Relaxed structures from a DFT study of C2H2 adsorbed on bare CoSi2(111), ending in a Si-Co-Si trilayer

They can include metastable forms and reference structures, such as a clean host or a free molecule. Learned potentials proposed many of the starting structures, and made any amorphous part.

A slab (2 C, 27 Co, 2 H and 54 Si atoms), relaxed in r2SCAN+rVV10 with the first 27 atoms held:
85
Lattice="11.2586 0 0 -5.6293 9.7502 0 0 0 29" pbc="T T F"
Si 0 0 5
Si 3.753 0 5
Si 7.506 0 5
Si -1.876 3.25 5
Si 1.876 3.25 5
Si 5.629 3.25 5
Si -3.753 6.5 5
Si 0 6.5 5
Si 3.753 6.5 5
Co 0 2.167 5.766
Co 3.753 2.167 5.766
Co 7.506 2.167 5.766
Co -1.876 5.417 5.766
Co 1.876 5.417 5.766
Co 5.629 5.417 5.766
Co -3.753 8.667 5.766
Co 0 8.667 5.766
Co 3.753 8.667 5.766
Si 1.876 1.083 6.532
Si 5.629 1.083 6.532
Si 9.382 1.083 6.532
Si 0 4.333 6.532
Si 3.753 4.333 6.532
Si 7.506 4.333 6.532
Si -1.876 7.583 6.532
Si 1.876 7.583 6.532
Si 5.629 7.583 6.532
Si 0.001 2.171 8.037
Si 3.751 2.169 8.038
Si 7.518 2.159 8.044
Si -1.863 5.405 8.044
Si 1.883 5.412 8.036
Si 5.626 5.417 8.038
Si -3.744 8.661 8.047
Si 0.016 8.661 8.044
Si 3.749 8.664 8.037
Co 1.872 1.085 8.836
Co 5.636 1.076 8.846
Co 9.391 1.078 8.835
Co 0.008 4.331 8.846
Co 3.76 4.329 8.842
Co 7.515 4.331 8.846
Co 1.882 7.577 8.846
Co 5.626 7.586 8.836
Co -1.852 7.569 8.868
Si -0.001 0 9.637
Si 3.748 0.003 9.573
Si -1.868 3.245 9.617
Si 1.879 3.248 9.64
Si 5.633 3.248 9.625
Si 3.755 6.499 9.64
Si 7.501 6.502 9.574
Si 1.885 9.745 9.617
Si 0.031 6.482 9.676
Si 1.872 1.079 11.125
Si 5.639 1.115 11.136
Si 9.375 1.087 11.129
Si 0.006 4.323 11.136
Si 3.769 4.324 11.119
Si 7.482 4.309 11.136
Si 1.888 7.583 11.136
Si 5.63 7.589 11.125
Si -1.811 7.545 11.158
Co -3.738 6.499 11.849
Co -1.869 9.737 11.848
Co 11.246 0.007 11.939
Co 1.868 3.226 11.944
Co -1.883 3.274 11.908
Co 5.628 3.25 11.936
Co 3.769 6.518 11.944
Co 1.852 9.743 11.908
Co 0.129 6.426 12.03
Si -3.766 8.674 12.503
Si -0.021 2.164 12.581
Si 3.742 2.157 12.555
Si 7.516 2.16 12.574
Si 2.021 5.332 12.576
Si -1.916 5.43 12.622
Si 5.632 5.43 12.555
Si -0.032 8.694 12.622
Si 3.745 8.685 12.581
C -0.734 6.116 13.9
C -0.035 7.328 13.9
H -0.395 5.371 14.624
H 0.78 7.406 14.624

A slab (2 C, 27 Co, 2 H and 54 Si atoms), relaxed in rev-vdW-DF2 with the first 27 atoms held:
85
Lattice="11.3464 0 0 -5.6732 9.8263 0 0 0 29.2262" pbc="T T F"
Si 0 0 5.039
Si 3.782 0 5.039
Si 7.564 0 5.039
Si -1.891 3.275 5.039
Si 1.891 3.275 5.039
Si 5.673 3.275 5.039
Si -3.782 6.551 5.039
Si 0 6.551 5.039
Si 3.782 6.551 5.039
Co 0 2.184 5.811
Co 3.782 2.184 5.811
Co 7.565 2.184 5.811
Co -1.891 5.459 5.811
Co 1.891 5.459 5.811
Co 5.673 5.459 5.811
Co -3.782 8.735 5.811
Co 0 8.735 5.811
Co 3.782 8.735 5.811
Si 1.891 1.091 6.583
Si 5.673 1.091 6.583
Si 9.455 1.091 6.583
Si 0 4.367 6.583
Si 3.782 4.367 6.583
Si 7.564 4.367 6.583
Si -1.891 7.642 6.583
Si 1.891 7.642 6.583
Si 5.673 7.642 6.583
Si 0.006 2.188 8.098
Si 3.775 2.176 8.104
Si 7.575 2.189 8.101
Si 1.883 5.446 8.107
Si -1.89 5.458 8.098
Si 5.687 5.462 8.101
Si -3.772 8.734 8.098
Si -0.012 8.73 8.106
Si 3.776 8.727 8.111
Co 1.888 1.087 8.907
Co 5.676 1.087 8.915
Co 9.47 1.093 8.908
Co -0.002 4.364 8.917
Co 3.783 4.366 8.915
Co 7.568 4.365 8.916
Co -1.891 7.638 8.917
Co 1.869 7.626 8.944
Co 5.686 7.648 8.909
Si 0.01 0.002 9.728
Si 7.577 0.004 9.66
Si -1.885 3.272 9.73
Si 1.891 3.271 9.702
Si 5.68 3.275 9.71
Si -3.777 6.551 9.732
Si 3.795 6.555 9.658
Si -1.892 9.823 9.703
Si -0.028 6.531 9.765
Si 1.919 1.101 11.223
Si 5.683 1.133 11.22
Si 9.474 1.084 11.218
Si 3.829 4.343 11.22
Si 0.007 4.354 11.226
Si 7.563 4.359 11.212
Si -1.891 7.647 11.227
Si 5.686 7.652 11.22
Si 1.828 7.598 11.255
Co 3.774 6.554 11.948
Co 0.028 0.012 12.048
Co 1.915 3.31 12.008
Co 5.69 3.28 12.04
Co -1.845 9.823 12.01
Co 1.894 9.809 11.951
Co -1.87 3.246 12.053
Co -0.14 6.464 12.13
Co -3.788 6.576 12.055
Si 3.806 8.745 12.641
Si 0.036 2.185 12.716
Si 3.781 2.182 12.71
Si 7.58 2.17 12.693
Si -2.045 5.364 12.72
Si 1.943 5.479 12.747
Si 5.673 5.477 12.692
Si -3.762 8.761 12.718
Si 0.046 8.764 12.75
C 0.729 6.155 14.01
C 0.026 7.37 14.009
H 0.394 5.403 14.742
H -0.793 7.454 14.741

A slab (2 C, 27 Co, 2 H and 54 Si atoms), relaxed in vdW-DF2 with the first 27 atoms held:
85
Lattice="11.6053 0 0 -5.8027 10.0505 0 0 0 29.8932" pbc="T T F"
Si 0 0 5.154
Si 3.869 0 5.154
Si 7.737 0 5.154
Si -1.934 3.35 5.154
Si 1.934 3.35 5.154
Si 5.802 3.35 5.154
Si -3.869 6.7 5.154
Si 0 6.7 5.154
Si 3.869 6.7 5.154
Co 0 2.234 5.944
Co 3.869 2.234 5.944
Co 7.737 2.234 5.944
Co -1.934 5.584 5.944
Co 1.934 5.584 5.944
Co 5.802 5.584 5.944
Co -3.869 8.934 5.944
Co 0 8.934 5.944
Co 3.869 8.934 5.944
Si 1.934 1.116 6.733
Si 5.802 1.116 6.733
Si 9.671 1.116 6.733
Si 0 4.466 6.733
Si 3.869 4.466 6.733
Si 7.737 4.466 6.733
Si -1.934 7.817 6.733
Si 1.934 7.817 6.733
Si 5.802 7.817 6.733
Si 0.012 2.232 8.277
Si 3.861 2.224 8.28
Si 7.752 2.239 8.281
Si -1.925 5.585 8.276
Si 1.933 5.561 8.285
Si 5.82 5.587 8.28
Si -3.859 8.939 8.277
Si -0.015 8.937 8.284
Si 3.851 8.918 8.295
Co 1.937 1.113 9.123
Co 5.805 1.115 9.118
Co 9.687 1.113 9.116
Co 0.004 4.457 9.122
Co 3.873 4.462 9.118
Co 7.748 4.468 9.127
Co -1.936 7.818 9.122
Co 5.813 7.825 9.118
Co 1.899 7.791 9.163
Si 7.749 0.005 9.887
Si 5.813 3.351 9.94
Si 3.882 6.702 9.886
Si 0.015 0.003 9.969
Si 3.872 -0.001 9.953
Si -1.922 3.341 9.972
Si 1.941 3.347 9.952
Si -3.865 6.707 9.974
Si -0.043 6.671 10.018
Si 1.987 1.138 11.503
Si 9.689 1.097 11.489
Si 5.826 1.182 11.474
Si 0.011 4.441 11.486
Si 3.945 4.437 11.474
Si 7.745 4.461 11.479
Si -1.942 7.828 11.485
Si 1.837 7.752 11.534
Si 5.805 7.827 11.492
Co 3.844 6.705 12.225
Co 1.934 10.014 12.226
Co 0.047 0.019 12.331
Co -1.905 3.309 12.342
Co 1.977 3.414 12.311
Co 5.837 3.361 12.315
Co -3.878 6.735 12.343
Co -1.852 10.046 12.313
Co -0.194 6.581 12.414
Si 0.051 2.24 13.04
Si 3.873 2.235 13.039
Si 7.758 2.205 13.013
Si 5.793 5.612 13.011
Si -3.836 8.969 13.043
Si 3.914 8.957 12.97
Si -2.143 5.455 13.065
Si 1.971 5.634 13.084
Si 0.066 8.935 13.086
C 0.759 6.324 14.357
C 0.055 7.538 14.357
H 0.449 5.595 15.11
H -0.734 7.632 15.106

A slab (2 C, 27 Co, 2 H and 54 Si atoms), relaxed in RPBE with the first 27 atoms held:
85
Lattice="11.4353 0 0 -5.7177 9.9033 0 0 0 29.4553" pbc="T T F"
Si 0 0 5.079
Si 3.812 0 5.079
Si 7.624 0 5.079
Si -1.905 3.301 5.079
Si 1.905 3.301 5.079
Si 5.717 3.301 5.079
Si -3.812 6.602 5.079
Si 0 6.602 5.079
Si 3.812 6.602 5.079
Co 0 2.201 5.856
Co 3.812 2.201 5.856
Co 7.624 2.201 5.856
Co -1.906 5.502 5.856
Co 1.905 5.502 5.856
Co 5.717 5.502 5.856
Co -3.812 8.803 5.856
Co 0 8.803 5.856
Co 3.812 8.803 5.856
Si 1.905 1.1 6.635
Si 5.717 1.1 6.635
Si 9.529 1.1 6.635
Si 0 4.401 6.635
Si 3.812 4.401 6.635
Si 7.624 4.401 6.635
Si -1.906 7.702 6.635
Si 1.905 7.702 6.635
Si 5.717 7.702 6.635
Si 0.007 2.208 8.162
Si 3.806 2.194 8.168
Si 7.633 2.206 8.164
Si -1.905 5.5 8.16
Si 1.899 5.489 8.168
Si 5.73 5.503 8.163
Si -3.799 8.802 8.162
Si -0.011 8.8 8.168
Si 3.805 8.795 8.174
Co 1.905 1.096 8.977
Co 5.719 1.096 8.985
Co 9.544 1.102 8.973
Co -0.001 4.402 8.987
Co 3.812 4.399 8.985
Co 7.626 4.399 8.983
Co -1.903 7.696 8.988
Co 1.883 7.685 9.013
Co 5.732 7.707 8.975
Si 7.637 0.005 9.725
Si 3.826 6.606 9.722
Si 0.01 0.001 9.792
Si -1.9 3.299 9.796
Si 1.905 3.297 9.772
Si 5.724 3.3 9.781
Si -3.806 6.602 9.798
Si -0.027 6.582 9.845
Si -1.906 9.899 9.774
Si 1.935 1.11 11.31
Si 5.727 1.141 11.31
Si 9.549 1.094 11.3
Si 0.004 4.391 11.314
Si 3.858 4.377 11.31
Si 7.621 4.392 11.296
Si -1.905 7.703 11.314
Si 1.843 7.659 11.338
Si 5.731 7.711 11.302
Co 3.803 6.604 12.03
Co 1.909 9.886 12.033
Co 0.029 0.012 12.129
Co -1.887 3.271 12.137
Co 1.928 3.339 12.098
Co 5.734 3.305 12.131
Co -3.819 6.625 12.139
Co -1.858 9.897 12.1
Co -0.138 6.517 12.239
Si 3.837 8.813 12.697
Si 0.034 2.201 12.779
Si 3.809 2.197 12.778
Si 7.641 2.186 12.758
Si -2.057 5.408 12.786
Si 1.949 5.531 12.821
Si 5.717 5.521 12.757
Si -3.793 8.828 12.781
Si 0.05 8.821 12.824
C 0.772 6.229 14.128
C 0.067 7.45 14.128
H 0.457 5.492 14.88
H -0.728 7.545 14.88

A slab (27 Co and 54 Si atoms), relaxed in RPBE with the first 27 atoms held:
81
Lattice="11.4353 0 0 -5.7177 9.9033 0 0 0 29.4553" pbc="T T F"
Si 0 0 5.079
Si 3.812 0 5.079
Si 7.624 0 5.079
Si -1.905 3.301 5.079
Si 1.905 3.301 5.079
Si 5.717 3.301 5.079
Si -3.812 6.602 5.079
Si 0 6.602 5.079
Si 3.812 6.602 5.079
Co 0 2.201 5.856
Co 3.812 2.201 5.856
Co 7.624 2.201 5.856
Co -1.906 5.502 5.856
Co 1.905 5.502 5.856
Co 5.717 5.502 5.856
Co -3.812 8.803 5.856
Co 0 8.803 5.856
Co 3.812 8.803 5.856
Si 1.905 1.1 6.635
Si 5.717 1.1 6.635
Si 9.529 1.1 6.635
Si 0 4.401 6.635
Si 3.812 4.401 6.635
Si 7.624 4.401 6.635
Si -1.906 7.702 6.635
Si 1.905 7.702 6.635
Si 5.717 7.702 6.635
Si 0.005 2.197 8.167
Si 3.817 2.197 8.168
Si 7.629 2.197 8.168
Si -1.901 5.499 8.167
Si 1.91 5.499 8.167
Si 5.722 5.499 8.168
Si -3.807 8.8 8.167
Si 0.005 8.8 8.167
Si 3.817 8.8 8.167
Co 1.91 1.097 8.984
Co 5.723 1.097 8.984
Co 9.534 1.097 8.984
Co 0.005 4.398 8.984
Co 3.817 4.398 8.984
Co 7.629 4.398 8.984
Co -1.901 7.699 8.984
Co 1.91 7.699 8.984
Co 5.722 7.7 8.984
Si -1.901 3.298 9.79
Si 1.911 3.298 9.79
Si 5.723 3.298 9.79
Si -3.806 6.599 9.79
Si 0.005 6.599 9.79
Si 3.816 6.599 9.79
Si -5.713 9.9 9.791
Si -1.901 9.9 9.79
Si 1.911 9.9 9.79
Si 1.916 1.094 11.316
Si 5.727 1.094 11.316
Si 9.539 1.094 11.316
Si 0.01 4.395 11.316
Si 3.822 4.395 11.316
Si 7.634 4.395 11.316
Si -1.895 7.696 11.316
Si 1.917 7.696 11.316
Si 5.727 7.696 11.316
Co -1.897 3.295 12.122
Co 1.915 3.296 12.122
Co 5.727 3.295 12.122
Co -3.803 6.597 12.122
Co 0.008 6.597 12.123
Co 3.82 6.597 12.123
Co -5.709 9.898 12.123
Co -1.897 9.898 12.122
Co 1.915 9.898 12.123
Si 0.005 2.197 12.788
Si 3.817 2.197 12.788
Si 7.629 2.197 12.788
Si -1.9 5.498 12.788
Si 1.912 5.498 12.788
Si 5.724 5.498 12.788
Si -3.807 8.799 12.789
Si 0.005 8.799 12.788
Si 3.817 8.799 12.789
